Relaxed structures from a DFT study of Ti at the Σ19 (331)[1-10] symmetric tilt grain boundary in fcc Cu

They can include metastable forms and reference structures, such as a clean host or a free molecule. Learned potentials proposed many of the starting structures, and made any amorphous part.

A periodic cell (Cu223Ti), relaxed in r2SCAN with the first 40 atoms held:
224
Lattice="10.1135 0 0 5.0567 11.0209 0 0 0 23.4153" pbc="T T T"
Cu 6.321 10.588 0.041
Cu 8.849 10.588 0.041
Cu 11.377 10.588 0.041
Cu 13.906 10.588 0.041
Cu 3.793 7.366 0.924
Cu 6.321 7.366 0.924
Cu 8.849 7.366 0.924
Cu 11.377 7.366 0.924
Cu 2.528 1.456 1.102
Cu 5.057 1.456 1.102
Cu 7.585 1.456 1.102
Cu 10.113 1.456 1.102
Cu 3.793 3.481 1.735
Cu 6.321 3.481 1.735
Cu 8.849 3.481 1.735
Cu 11.377 3.481 1.735
Cu 5.057 9.271 1.764
Cu 7.585 9.271 1.764
Cu 10.113 9.271 1.764
Cu 12.641 9.271 1.764
Cu 2.528 3.761 21.651
Cu 5.057 3.761 21.651
Cu 7.585 3.761 21.651
Cu 10.113 3.761 21.651
Cu 6.321 8.992 21.681
Cu 8.849 8.992 21.681
Cu 11.377 8.992 21.681
Cu 13.906 8.992 21.681
Cu 5.057 6.966 22.313
Cu 7.585 6.966 22.313
Cu 10.113 6.966 22.313
Cu 12.641 6.966 22.313
Cu 1.264 1.856 22.492
Cu 3.793 1.856 22.492
Cu 6.321 1.856 22.492
Cu 8.849 1.856 22.492
Cu 3.793 5.078 23.374
Cu 6.321 5.078 23.374
Cu 8.849 5.078 23.374
Cu 11.377 5.078 23.374
Cu 5.056 5.627 2.309
Cu 7.584 5.628 2.31
Cu 10.112 5.63 2.304
Cu 12.642 5.628 2.311
Cu 1.262 0.126 2.718
Cu 3.79 0.127 2.715
Cu 6.32 0.126 2.716
Cu 8.849 0.125 2.719
Cu 3.792 7.699 3.338
Cu 6.316 7.699 3.337
Cu 8.845 7.695 3.336
Cu 11.377 7.694 3.336
Cu 2.526 2.147 3.482
Cu 5.055 2.15 3.481
Cu 7.584 2.147 3.482
Cu 10.112 2.146 3.485
Cu 3.791 4.236 4.111
Cu 6.319 4.235 4.112
Cu 8.851 4.236 4.106
Cu 11.373 4.237 4.106
Cu 5.054 9.69 4.287
Cu 7.582 9.687 4.287
Cu 10.111 9.683 4.269
Cu 12.639 9.687 4.287
Cu 7.58 6.246 4.907
Cu 10.111 6.245 4.905
Cu 12.643 6.247 4.908
Cu 5.055 6.252 4.914
Cu 3.788 0.678 5.141
Cu 6.321 0.677 5.142
Cu 1.264 0.678 5.153
Cu 8.844 0.678 5.154
Cu 2.519 2.745 5.844
Cu 5.054 2.73 5.847
Cu 7.59 2.746 5.844
Cu 8.845 8.247 5.843
Cu 11.377 8.247 5.844
Cu 10.111 2.734 5.855
Cu 3.79 8.257 5.853
Cu 6.318 8.256 5.853
Cu 3.797 4.786 6.549
Cu 6.311 4.786 6.548
Cu 8.846 4.796 6.544
Cu 11.375 4.796 6.545
Cu 10.11 10.242 6.77
Cu 5.054 10.254 6.794
Cu 7.587 10.253 6.806
Cu 12.634 10.253 6.808
Cu 5.054 6.816 7.413
Cu 7.571 6.799 7.395
Cu 10.111 6.809 7.397
Cu 12.652 6.8 7.397
Cu 1.256 1.244 7.602
Cu 8.851 1.244 7.602
Cu 3.778 1.255 7.579
Cu 6.331 1.256 7.579
Cu 2.521 3.331 8.221
Cu 5.054 3.316 8.229
Cu 7.588 3.332 8.222
Cu 10.111 3.334 8.221
Cu 6.312 8.806 8.374
Cu 8.826 8.773 8.365
Cu 11.394 8.773 8.366
Cu 13.91 8.807 8.376
Cu 3.795 5.344 8.967
Cu 6.314 5.344 8.967
Cu 8.845 5.356 8.962
Cu 11.376 5.356 8.961
Ti 10.11 10.829 9.407
Cu 5.053 10.875 9.411
Cu 7.549 10.875 9.431
Cu 12.671 10.874 9.435
Cu 5.052 7.219 9.928
Cu 7.565 7.212 9.916
Cu 10.109 7.218 9.915
Cu 12.653 7.211 9.917
Cu 1.251 2.028 9.989
Cu 3.769 2.032 9.997
Cu 6.338 2.033 9.997
Cu 8.854 2.028 9.99
Cu 2.515 4.078 10.607
Cu 5.053 4.056 10.611
Cu 7.591 4.079 10.608
Cu 10.11 4.069 10.604
Cu 6.306 9.11 10.808
Cu 8.819 9.061 10.838
Cu 11.395 9.059 10.838
Cu 13.907 9.109 10.81
Cu 3.787 5.948 11.675
Cu 6.316 5.947 11.675
Cu 8.846 5.96 11.677
Cu 11.369 5.961 11.676
Cu 1.259 0.415 11.753
Cu 3.782 0.409 11.758
Cu 6.33 0.408 11.758
Cu 8.855 0.414 11.754
Cu 3.787 3.663 12.635
Cu 6.327 3.663 12.635
Cu 8.851 3.662 12.633
Cu 11.377 3.663 12.632
Cu 5.055 9.563 12.828
Cu 7.572 9.57 12.833
Cu 10.11 9.571 12.818
Cu 12.649 9.57 12.833
Cu 3.788 7.54 13.45
Cu 6.321 7.54 13.45
Cu 2.523 1.753 13.477
Cu 5.057 1.752 13.466
Cu 7.59 1.753 13.477
Cu 10.113 1.752 13.467
Cu 8.845 7.545 13.455
Cu 11.378 7.545 13.455
Cu 2.525 5.392 14.033
Cu 5.056 5.392 14.022
Cu 7.586 5.391 14.033
Cu 10.112 5.394 14.025
Cu 6.319 10.899 14.436
Cu 8.848 10.897 14.436
Cu 11.377 10.897 14.436
Cu 13.907 10.899 14.435
Cu 3.793 3.319 15.047
Cu 6.32 3.319 15.048
Cu 8.852 3.322 15.05
Cu 11.375 3.322 15.049
Cu 5.057 8.867 15.203
Cu 7.586 8.869 15.203
Cu 10.114 8.871 15.198
Cu 12.641 8.87 15.203
Cu 3.792 6.776 15.828
Cu 6.321 6.776 15.828
Cu 8.85 6.777 15.831
Cu 11.376 6.777 15.831
Cu 2.527 1.33 15.999
Cu 5.056 1.329 15.997
Cu 7.584 1.33 15.999
Cu 10.112 1.331 15.998
Cu 2.528 4.76 16.627
Cu 5.056 4.762 16.627
Cu 7.585 4.76 16.628
Cu 10.113 4.763 16.631
Cu 6.321 10.333 16.861
Cu 8.849 10.332 16.864
Cu 11.377 10.332 16.864
Cu 13.905 10.332 16.861
Cu 3.792 2.758 17.565
Cu 6.319 2.758 17.565
Cu 8.848 2.758 17.565
Cu 11.377 2.758 17.565
Cu 5.056 8.268 17.569
Cu 7.585 8.267 17.566
Cu 10.112 8.269 17.566
Cu 12.64 8.267 17.566
Cu 3.792 6.204 18.27
Cu 6.32 6.204 18.27
Cu 8.848 6.204 18.272
Cu 11.378 6.204 18.271
Cu 2.527 0.753 18.502
Cu 5.056 0.753 18.502
Cu 7.584 0.753 18.502
Cu 10.112 0.752 18.503
Cu 2.527 4.188 19.133
Cu 5.056 4.188 19.133
Cu 7.585 4.188 19.133
Cu 10.113 4.187 19.132
Cu 6.32 9.758 19.302
Cu 8.848 9.759 19.304
Cu 11.376 9.759 19.304
Cu 13.905 9.758 19.302
Cu 5.056 7.666 19.935
Cu 7.584 7.667 19.933
Cu 10.112 7.667 19.932
Cu 12.64 7.668 19.932
Cu 1.264 2.193 20.078
Cu 3.792 2.193 20.078
Cu 6.321 2.194 20.078
Cu 8.848 2.193 20.078
Cu 3.791 5.641 20.7
Cu 6.321 5.641 20.7
Cu 8.849 5.641 20.7
Cu 11.376 5.641 20.699
Cu 2.528 0.122 21.104
Cu 5.057 0.121 21.106
Cu 7.585 0.121 21.104
Cu 10.113 0.121 21.106

A periodic cell (Cu223Ti), relaxed in r2SCAN with the first 40 atoms held:
224
Lattice="10.1135 0 0 5.0567 11.0209 0 0 0 23.4153" pbc="T T T"
Cu 6.321 10.588 0.041
Cu 8.849 10.588 0.041
Cu 11.377 10.588 0.041
Cu 13.906 10.588 0.041
Cu 3.793 7.366 0.924
Cu 6.321 7.366 0.924
Cu 8.849 7.366 0.924
Cu 11.377 7.366 0.924
Cu 2.528 1.456 1.102
Cu 5.057 1.456 1.102
Cu 7.585 1.456 1.102
Cu 10.113 1.456 1.102
Cu 3.793 3.481 1.735
Cu 6.321 3.481 1.735
Cu 8.849 3.481 1.735
Cu 11.377 3.481 1.735
Cu 5.057 9.271 1.764
Cu 7.585 9.271 1.764
Cu 10.113 9.271 1.764
Cu 12.641 9.271 1.764
Cu 2.528 3.761 21.651
Cu 5.057 3.761 21.651
Cu 7.585 3.761 21.651
Cu 10.113 3.761 21.651
Cu 6.321 8.992 21.681
Cu 8.849 8.992 21.681
Cu 11.377 8.992 21.681
Cu 13.906 8.992 21.681
Cu 5.057 6.966 22.313
Cu 7.585 6.966 22.313
Cu 10.113 6.966 22.313
Cu 12.641 6.966 22.313
Cu 1.264 1.856 22.492
Cu 3.793 1.856 22.492
Cu 6.321 1.856 22.492
Cu 8.849 1.856 22.492
Cu 3.793 5.078 23.374
Cu 6.321 5.078 23.374
Cu 8.849 5.078 23.374
Cu 11.377 5.078 23.374
Cu 5.056 5.629 2.31
Cu 7.585 5.629 2.31
Cu 10.112 5.628 2.309
Cu 12.642 5.628 2.309
Cu 1.263 0.13 2.713
Cu 3.79 0.13 2.716
Cu 6.319 0.13 2.716
Cu 8.849 0.13 2.716
Cu 3.79 7.703 3.336
Cu 6.319 7.707 3.332
Cu 8.849 7.703 3.337
Cu 11.376 7.699 3.335
Cu 2.527 2.15 3.492
Cu 5.055 2.15 3.484
Cu 7.584 2.15 3.484
Cu 10.113 2.15 3.491
Cu 3.79 4.237 4.112
Cu 6.32 4.236 4.11
Cu 8.85 4.238 4.112
Cu 11.377 4.236 4.116
Cu 5.056 9.699 4.282
Cu 7.583 9.699 4.282
Cu 10.114 9.697 4.278
Cu 12.639 9.697 4.279
Cu 5.058 6.257 4.9
Cu 7.583 6.258 4.901
Cu 10.113 6.255 4.909
Cu 12.64 6.255 4.908
Cu 1.263 0.686 5.154
Cu 3.791 0.683 5.155
Cu 6.32 0.686 5.151
Cu 8.848 0.682 5.154
Cu 6.32 8.266 5.841
Cu 8.849 8.268 5.841
Cu 11.377 8.267 5.843
Cu 13.905 8.268 5.841
Cu 2.525 2.736 5.869
Cu 5.052 2.74 5.853
Cu 7.586 2.739 5.853
Cu 10.113 2.736 5.869
Cu 3.792 4.806 6.538
Cu 6.319 4.807 6.538
Cu 8.846 4.806 6.538
Cu 11.376 4.794 6.548
Cu 5.058 10.262 6.794
Cu 7.581 10.263 6.795
Cu 10.112 10.263 6.792
Cu 12.64 10.263 6.791
Cu 5.058 6.833 7.391
Cu 7.583 6.833 7.392
Cu 10.116 6.827 7.394
Cu 12.638 6.827 7.394
Cu 3.785 1.245 7.611
Cu 6.319 1.25 7.603
Cu 8.854 1.245 7.61
Cu 1.262 1.245 7.651
Cu 2.526 3.331 8.249
Cu 5.061 3.344 8.211
Cu 7.578 3.344 8.21
Cu 10.115 3.331 8.249
Cu 6.321 8.82 8.37
Cu 8.857 8.809 8.358
Cu 11.377 8.816 8.367
Cu 13.898 8.808 8.358
Cu 3.801 5.371 8.939
Cu 6.32 5.369 8.948
Cu 8.84 5.37 8.939
Cu 11.377 5.371 8.948
Cu 5.047 10.86 9.421
Cu 7.59 10.861 9.42
Cu 10.116 10.882 9.409
Cu 12.635 10.882 9.409
Cu 5.048 7.227 9.906
Cu 7.588 7.227 9.905
Cu 10.11 7.225 9.92
Cu 12.641 7.226 9.921
Cu 3.834 2.047 9.981
Cu 6.32 2.033 9.986
Cu 8.807 2.047 9.979
Ti 1.265 2.019 10.254
Cu 5.062 4.09 10.595
Cu 7.576 4.089 10.594
Cu 2.556 4.162 10.609
Cu 10.084 4.16 10.608
Cu 6.315 9.074 10.807
Cu 8.849 9.116 10.786
Cu 11.371 9.12 10.789
Cu 13.894 9.118 10.785
Cu 3.754 0.4 11.723
Cu 6.32 0.402 11.738
Cu 8.886 0.4 11.724
Cu 3.818 5.997 11.695
Cu 6.319 5.964 11.664
Cu 8.819 5.995 11.692
Cu 11.374 6.001 11.695
Cu 1.264 0.235 11.875
Cu 3.793 3.669 12.62
Cu 6.322 3.663 12.623
Cu 8.85 3.668 12.619
Cu 11.379 3.699 12.614
Cu 5.024 9.463 12.836
Cu 7.613 9.461 12.837
Cu 10.112 9.548 12.812
Cu 12.637 9.548 12.812
Cu 5.051 1.743 13.438
Cu 7.591 1.743 13.438
Cu 2.512 1.754 13.422
Cu 10.129 1.754 13.422
Cu 3.762 7.511 13.511
Cu 6.318 7.497 13.487
Cu 8.874 7.51 13.508
Cu 11.375 7.539 13.492
Cu 5.052 5.371 14.04
Cu 7.588 5.371 14.039
Cu 2.525 5.379 14.051
Cu 10.114 5.379 14.05
Cu 6.32 10.862 14.417
Cu 8.84 10.892 14.407
Cu 11.377 10.894 14.41
Cu 13.913 10.891 14.406
Cu 3.79 3.302 15.034
Cu 6.321 3.302 15.034
Cu 8.851 3.302 15.034
Cu 11.378 3.315 15.033
Cu 5.055 8.858 15.22
Cu 7.586 8.858 15.22
Cu 10.114 8.879 15.211
Cu 12.64 8.879 15.212
Cu 6.321 6.763 15.849
Cu 11.377 6.775 15.848
Cu 3.793 6.771 15.86
Cu 8.847 6.772 15.858
Cu 2.524 1.321 15.97
Cu 5.053 1.319 15.977
Cu 7.588 1.319 15.977
Cu 10.116 1.321 15.97
Cu 2.529 4.747 16.629
Cu 5.056 4.742 16.628
Cu 7.585 4.743 16.627
Cu 10.111 4.748 16.628
Cu 6.32 10.332 16.859
Cu 8.847 10.335 16.856
Cu 11.377 10.337 16.857
Cu 13.907 10.334 16.857
Cu 1.264 2.747 17.553
Cu 3.791 2.742 17.557
Cu 6.321 2.743 17.553
Cu 8.85 2.743 17.557
Cu 5.058 8.269 17.579
Cu 7.583 8.268 17.579
Cu 10.113 8.27 17.573
Cu 12.64 8.27 17.574
Cu 3.793 6.196 18.277
Cu 6.321 6.195 18.276
Cu 8.848 6.196 18.276
Cu 11.377 6.197 18.273
Cu 5.054 0.75 18.497
Cu 7.585 0.75 18.497
Cu 2.526 0.75 18.494
Cu 10.113 0.75 18.495
Cu 2.528 4.177 19.13
Cu 5.056 4.175 19.13
Cu 7.584 4.176 19.13
Cu 10.113 4.178 19.129
Cu 6.32 9.76 19.306
Cu 8.848 9.758 19.303
Cu 11.377 9.759 19.303
Cu 13.905 9.758 19.303
Cu 5.055 7.665 19.937
Cu 7.584 7.665 19.937
Cu 10.112 7.665 19.935
Cu 12.64 7.665 19.936
Cu 1.263 2.189 20.076
Cu 3.791 2.187 20.078
Cu 6.32 2.188 20.075
Cu 8.849 2.187 20.078
Cu 3.792 5.637 20.7
Cu 6.32 5.637 20.699
Cu 8.848 5.638 20.699
Cu 11.377 5.638 20.698
Cu 2.528 0.121 21.103
Cu 5.057 0.12 21.104
Cu 7.585 0.119 21.105
Cu 10.113 0.12 21.104

A periodic cell (Cu223Ti), relaxed in r2SCAN with the first 40 atoms held:
224
Lattice="10.1135 0 0 5.0567 11.0209 0 0 0 23.4153" pbc="T T T"
Cu 6.321 10.588 0.041
Cu 8.849 10.588 0.041
Cu 11.377 10.588 0.041
Cu 13.906 10.588 0.041
Cu 3.793 7.366 0.924
Cu 6.321 7.366 0.924
Cu 8.849 7.366 0.924
Cu 11.377 7.366 0.924
Cu 2.528 1.456 1.102
Cu 5.057 1.456 1.102
Cu 7.585 1.456 1.102
Cu 10.113 1.456 1.102
Cu 3.793 3.481 1.735
Cu 6.321 3.481 1.735
Cu 8.849 3.481 1.735
Cu 11.377 3.481 1.735
Cu 5.057 9.271 1.764
Cu 7.585 9.271 1.764
Cu 10.113 9.271 1.764
Cu 12.641 9.271 1.764
Cu 2.528 3.761 21.651
Cu 5.057 3.761 21.651
Cu 7.585 3.761 21.651
Cu 10.113 3.761 21.651
Cu 6.321 8.992 21.681
Cu 8.849 8.992 21.681
Cu 11.377 8.992 21.681
Cu 13.906 8.992 21.681
Cu 5.057 6.966 22.313
Cu 7.585 6.966 22.313
Cu 10.113 6.966 22.313
Cu 12.641 6.966 22.313
Cu 1.264 1.856 22.492
Cu 3.793 1.856 22.492
Cu 6.321 1.856 22.492
Cu 8.849 1.856 22.492
Cu 3.793 5.078 23.374
Cu 6.321 5.078 23.374
Cu 8.849 5.078 23.374
Cu 11.377 5.078 23.374
Cu 5.057 5.627 2.311
Cu 7.584 5.627 2.311
Cu 10.113 5.628 2.308
Cu 12.642 5.627 2.308
Cu 1.262 0.127 2.714
Cu 3.791 0.129 2.713
Cu 6.319 0.129 2.711
Cu 8.848 0.129 2.713
Cu 3.792 7.693 3.336
Cu 6.319 7.694 3.337
Cu 8.845 7.694 3.337
Cu 11.375 7.694 3.335
Cu 2.529 2.152 3.48
Cu 5.056 2.153 3.481
Cu 7.583 2.153 3.481
Cu 10.111 2.152 3.481
Cu 3.792 4.237 4.115
Cu 6.32 4.239 4.117
Cu 8.848 4.237 4.115
Cu 11.377 4.236 4.105
Cu 5.055 9.69 4.277
Cu 7.584 9.689 4.277
Cu 10.111 9.69 4.274
Cu 12.641 9.69 4.274
Cu 5.056 6.249 4.918
Cu 7.584 6.249 4.917
Cu 10.113 6.246 4.907
Cu 12.641 6.246 4.907
Cu 1.264 0.692 5.135
Cu 3.793 0.686 5.141
Cu 6.32 0.683 5.135
Cu 8.847 0.686 5.141
Cu 3.793 8.255 5.841
Cu 6.32 8.254 5.846
Cu 8.848 8.255 5.841
Cu 11.377 8.257 5.838
Cu 2.527 2.741 5.852
Cu 5.058 2.741 5.852
Cu 7.581 2.74 5.852
Cu 10.113 2.741 5.851
Cu 11.376 4.795 6.544
Cu 3.794 4.796 6.559
Cu 6.32 4.801 6.565
Cu 8.845 4.796 6.559
Cu 5.062 10.267 6.766
Cu 7.579 10.267 6.767
Cu 10.112 10.26 6.774
Cu 12.641 10.261 6.772
Cu 5.056 6.819 7.416
Cu 7.585 6.819 7.415
Cu 10.11 6.813 7.387
Cu 12.646 6.812 7.387
Cu 1.263 1.244 7.594
Cu 3.791 1.244 7.587
Cu 6.32 1.239 7.584
Cu 8.85 1.244 7.587
Cu 2.528 3.329 8.223
Cu 5.057 3.324 8.224
Cu 7.583 3.324 8.224
Cu 10.114 3.329 8.222
Cu 8.835 8.838 8.338
Cu 11.379 8.818 8.34
Cu 13.922 8.839 8.337
Cu 6.321 8.832 8.352
Cu 3.801 5.346 8.986
Cu 6.321 5.349 8.995
Cu 8.842 5.346 8.985
Cu 11.378 5.356 8.965
Cu 5.055 10.88 9.399
Cu 7.587 10.879 9.4
Cu 10.116 10.862 9.393
Cu 12.639 10.863 9.392
Cu 10.085 7.253 9.849
Cu 12.67 7.254 9.849
Cu 5.069 7.257 9.904
Cu 7.572 7.257 9.903
Cu 1.263 2.005 9.977
Cu 3.793 1.99 9.967
Cu 6.32 1.978 9.965
Cu 8.847 1.99 9.967
Cu 2.525 4.037 10.608
Cu 5.062 3.997 10.608
Cu 7.578 3.997 10.608
Cu 10.114 4.037 10.608
Cu 6.318 9.148 10.781
Cu 8.851 9.127 10.781
Cu 11.374 9.092 10.783
Cu 13.897 9.129 10.78
Cu 3.847 5.938 11.614
Cu 6.321 5.931 11.638
Cu 8.796 5.939 11.612
Cu 6.322 0.381 11.743
Ti 11.38 6.097 11.732
Cu 1.266 0.408 11.758
Cu 3.796 0.394 11.75
Cu 8.848 0.395 11.751
Cu 11.379 3.666 12.643
Cu 3.78 3.695 12.652
Cu 6.322 3.682 12.65
Cu 8.864 3.694 12.652
Cu 5.052 9.53 12.808
Cu 7.587 9.531 12.808
Cu 10.118 9.521 12.815
Cu 12.636 9.52 12.815
Cu 5.057 1.756 13.443
Cu 7.586 1.756 13.444
Cu 3.761 7.501 13.435
Cu 6.319 7.516 13.435
Cu 8.877 7.502 13.434
Cu 2.535 1.75 13.457
Cu 10.109 1.75 13.458
Cu 11.375 7.576 13.651
Cu 5.058 5.392 14.042
Cu 7.584 5.393 14.041
Cu 2.525 5.383 14.09
Cu 10.117 5.383 14.089
Cu 6.321 10.891 14.406
Cu 8.851 10.889 14.406
Cu 11.378 10.89 14.411
Cu 13.904 10.889 14.406
Cu 6.321 3.311 15.047
Cu 3.798 3.307 15.056
Cu 8.844 3.306 15.056
Cu 11.378 3.308 15.054
Cu 5.06 8.861 15.183
Cu 7.583 8.862 15.182
Cu 10.089 8.897 15.244
Cu 12.667 8.896 15.244
Cu 3.795 6.785 15.843
Cu 6.321 6.779 15.827
Cu 8.849 6.784 15.841
Cu 11.378 6.781 15.925
Cu 2.529 1.32 15.983
Cu 5.058 1.319 15.982
Cu 7.583 1.318 15.983
Cu 10.113 1.32 15.983
Cu 10.109 4.748 16.65
Cu 5.056 4.76 16.626
Cu 7.587 4.761 16.625
Cu 2.533 4.748 16.651
Cu 6.321 10.329 16.846
Cu 8.837 10.342 16.861
Cu 11.377 10.336 16.866
Cu 13.917 10.341 16.861
Cu 1.263 2.745 17.562
Cu 3.794 2.746 17.564
Cu 8.847 2.745 17.564
Cu 6.321 2.753 17.555
Cu 5.057 8.271 17.562
Cu 7.584 8.271 17.561
Cu 10.11 8.277 17.592
Cu 12.644 8.276 17.592
Cu 3.792 6.203 18.276
Cu 6.321 6.205 18.267
Cu 8.85 6.204 18.276
Cu 11.378 6.194 18.305
Cu 2.524 0.751 18.5
Cu 5.056 0.751 18.499
Cu 7.584 0.751 18.499
Cu 10.116 0.75 18.501
Cu 2.529 4.176 19.14
Cu 5.057 4.184 19.129
Cu 7.584 4.184 19.128
Cu 10.113 4.175 19.14
Cu 6.32 9.758 19.3
Cu 8.847 9.761 19.305
Cu 11.377 9.764 19.313
Cu 13.906 9.761 19.305
Cu 5.055 7.668 19.931
Cu 7.583 7.668 19.931
Cu 10.112 7.668 19.943
Cu 12.641 7.668 19.944
Cu 1.264 2.188 20.081
Cu 3.793 2.188 20.078
Cu 6.32 2.192 20.077
Cu 8.847 2.187 20.078
Cu 3.792 5.639 20.699
Cu 6.32 5.641 20.698
Cu 8.848 5.64 20.698
Cu 11.377 5.637 20.71
Cu 2.528 0.12 21.106
Cu 5.056 0.122 21.108
Cu 7.586 0.122 21.108
Cu 10.114 0.119 21.106

A periodic cell (Cu223Ti), relaxed in r2SCAN with the first 40 atoms held:
224
Lattice="10.1135 0 0 5.0567 11.0209 0 0 0 23.4153" pbc="T T T"
Cu 6.321 10.588 0.041
Cu 8.849 10.588 0.041
Cu 11.377 10.588 0.041
Cu 13.906 10.588 0.041
Cu 3.793 7.366 0.924
Cu 6.321 7.366 0.924
Cu 8.849 7.366 0.924
Cu 11.377 7.366 0.924
Cu 2.528 1.456 1.102
Cu 5.057 1.456 1.102
Cu 7.585 1.456 1.102
Cu 10.113 1.456 1.102
Cu 3.793 3.481 1.735
Cu 6.321 3.481 1.735
Cu 8.849 3.481 1.735
Cu 11.377 3.481 1.735
Cu 5.057 9.271 1.764
Cu 7.585 9.271 1.764
Cu 10.113 9.271 1.764
Cu 12.641 9.271 1.764
Cu 2.528 3.761 21.651
Cu 5.057 3.761 21.651
Cu 7.585 3.761 21.651
Cu 10.113 3.761 21.651
Cu 6.321 8.992 21.681
Cu 8.849 8.992 21.681
Cu 11.377 8.992 21.681
Cu 13.906 8.992 21.681
Cu 5.057 6.966 22.313
Cu 7.585 6.966 22.313
Cu 10.113 6.966 22.313
Cu 12.641 6.966 22.313
Cu 1.264 1.856 22.492
Cu 3.793 1.856 22.492
Cu 6.321 1.856 22.492
Cu 8.849 1.856 22.492
Cu 3.793 5.078 23.374
Cu 6.321 5.078 23.374
Cu 8.849 5.078 23.374
Cu 11.377 5.078 23.374
Cu 5.058 5.629 2.312
Cu 7.583 5.629 2.312
Cu 10.113 5.627 2.309
Cu 12.641 5.627 2.311
Cu 1.263 0.128 2.715
Cu 3.791 0.128 2.713
Cu 6.319 0.131 2.714
Cu 8.848 0.128 2.713
Cu 3.792 7.696 3.34
Cu 6.318 7.7 3.343
Cu 8.844 7.696 3.34
Cu 11.375 7.696 3.327
Cu 2.522 2.156 3.478
Cu 5.054 2.153 3.485
Cu 7.584 2.153 3.485
Cu 10.116 2.156 3.477
Cu 3.793 4.238 4.113
Cu 6.319 4.239 4.119
Cu 8.846 4.238 4.113
Cu 11.376 4.236 4.114
Cu 5.053 9.693 4.284
Cu 7.582 9.693 4.283
Cu 10.107 9.691 4.272
Cu 12.643 9.69 4.273
Cu 10.11 6.247 4.906
Cu 12.642 6.247 4.907
Cu 5.055 6.253 4.92
Cu 7.583 6.253 4.92
Cu 1.261 0.69 5.146
Cu 3.777 0.702 5.131
Cu 6.318 0.677 5.141
Cu 8.86 0.702 5.131
Cu 11.374 8.252 5.828
Cu 2.527 2.746 5.855
Cu 5.062 2.729 5.86
Cu 7.574 2.729 5.86
Cu 10.109 2.747 5.855
Cu 3.789 8.26 5.855
Cu 6.319 8.26 5.854
Cu 8.848 8.26 5.854
Cu 8.833 4.787 6.549
Cu 3.804 4.788 6.55
Cu 6.318 4.799 6.563
Cu 11.375 4.801 6.551
Cu 5.062 10.269 6.786
Cu 7.573 10.27 6.785
Cu 10.086 10.278 6.759
Cu 12.663 10.279 6.759
Cu 5.062 6.821 7.419
Cu 7.575 6.82 7.419
Cu 10.092 6.802 7.4
Cu 12.657 6.802 7.401
Cu 6.318 1.226 7.618
Cu 1.261 1.261 7.597
Cu 3.786 1.252 7.603
Cu 8.85 1.252 7.604
Cu 2.527 3.346 8.225
Cu 5.058 3.331 8.23
Cu 7.58 3.331 8.23
Cu 10.109 3.346 8.226
Cu 6.319 8.82 8.369
Cu 8.812 8.82 8.366
Ti 11.374 8.829 8.411
Cu 13.939 8.82 8.369
Cu 3.801 5.363 8.979
Cu 6.319 5.363 8.987
Cu 8.836 5.363 8.978
Cu 11.375 5.377 8.971
Cu 5.058 10.9 9.407
Cu 7.578 10.899 9.406
Cu 10.1 10.913 9.447
Cu 12.651 10.912 9.447
Cu 1.26 2.036 9.983
Cu 3.773 2.041 9.994
Cu 6.316 2.026 10.002
Cu 8.859 2.041 9.995
Cu 5.059 7.242 9.952
Cu 7.576 7.242 9.951
Cu 10.086 7.206 9.979
Cu 12.662 7.206 9.978
Cu 2.52 4.079 10.608
Cu 5.053 4.052 10.607
Cu 7.583 4.052 10.608
Cu 10.115 4.078 10.609
Cu 13.886 9.149 10.789
Cu 6.315 9.156 10.783
Cu 8.858 9.15 10.788
Cu 11.373 9.079 10.897
Cu 3.812 5.917 11.706
Cu 6.316 5.93 11.673
Cu 8.819 5.916 11.707
Cu 11.373 5.948 11.705
Cu 1.268 0.424 11.752
Cu 3.786 0.428 11.758
Cu 6.324 0.397 11.757
Cu 8.863 0.427 11.759
Cu 3.791 3.63 12.63
Cu 6.323 3.637 12.633
Cu 8.855 3.63 12.631
Cu 11.38 3.645 12.63
Cu 5.061 9.554 12.812
Cu 7.581 9.555 12.811
Cu 10.089 9.572 12.849
Cu 12.665 9.572 12.85
Cu 6.322 7.527 13.446
Cu 2.525 1.742 13.483
Cu 5.059 1.732 13.475
Cu 7.587 1.732 13.475
Cu 10.122 1.742 13.483
Cu 3.793 7.531 13.457
Cu 8.85 7.532 13.456
Cu 11.378 7.553 13.462
Cu 2.528 5.384 14.026
Cu 5.06 5.373 14.031
Cu 7.584 5.373 14.032
Cu 10.115 5.383 14.026
Cu 6.322 10.881 14.434
Cu 8.838 10.889 14.444
Cu 11.379 10.884 14.442
Cu 13.92 10.889 14.443
Cu 3.795 3.311 15.047
Cu 8.85 3.311 15.048
Cu 6.322 3.304 15.053
Cu 11.379 3.319 15.052
Cu 5.062 8.857 15.198
Cu 7.585 8.857 15.197
Cu 10.112 8.86 15.213
Cu 12.648 8.86 15.213
Cu 3.795 6.767 15.831
Cu 6.322 6.766 15.826
Cu 8.849 6.766 15.831
Cu 11.379 6.769 15.834
Cu 2.527 1.324 16.002
Cu 5.055 1.319 16.002
Cu 7.588 1.319 16.001
Cu 10.116 1.325 16.002
Cu 2.531 4.754 16.63
Cu 5.059 4.752 16.628
Cu 7.585 4.752 16.629
Cu 10.113 4.754 16.63
Cu 6.322 10.325 16.861
Cu 8.848 10.324 16.865
Cu 11.378 10.325 16.866
Cu 13.909 10.324 16.865
Cu 6.321 2.749 17.568
Cu 1.265 2.753 17.568
Cu 3.793 2.753 17.566
Cu 8.849 2.753 17.567
Cu 5.059 8.261 17.565
Cu 7.584 8.261 17.565
Cu 10.113 8.26 17.572
Cu 12.643 8.26 17.572
Cu 3.794 6.199 18.273
Cu 6.321 6.198 18.268
Cu 8.848 6.198 18.273
Cu 11.378 6.197 18.273
Cu 2.529 0.749 18.503
Cu 5.056 0.748 18.505
Cu 7.585 0.747 18.505
Cu 10.113 0.749 18.502
Cu 2.529 4.184 19.134
Cu 5.057 4.183 19.133
Cu 7.585 4.183 19.134
Cu 10.113 4.183 19.135
Cu 6.321 9.756 19.303
Cu 8.849 9.754 19.304
Cu 11.378 9.754 19.305
Cu 13.906 9.754 19.304
Cu 5.057 7.665 19.933
Cu 7.582 7.665 19.933
Cu 10.112 7.663 19.936
Cu 12.64 7.664 19.936
Cu 1.264 2.19 20.079
Cu 3.792 2.191 20.078
Cu 6.321 2.19 20.08
Cu 8.849 2.19 20.079
Cu 3.792 5.639 20.701
Cu 6.32 5.641 20.698
Cu 8.848 5.639 20.7
Cu 11.377 5.639 20.702
Cu 2.529 0.12 21.105
Cu 5.056 0.119 21.106
Cu 7.586 0.12 21.105
Cu 10.113 0.12 21.104
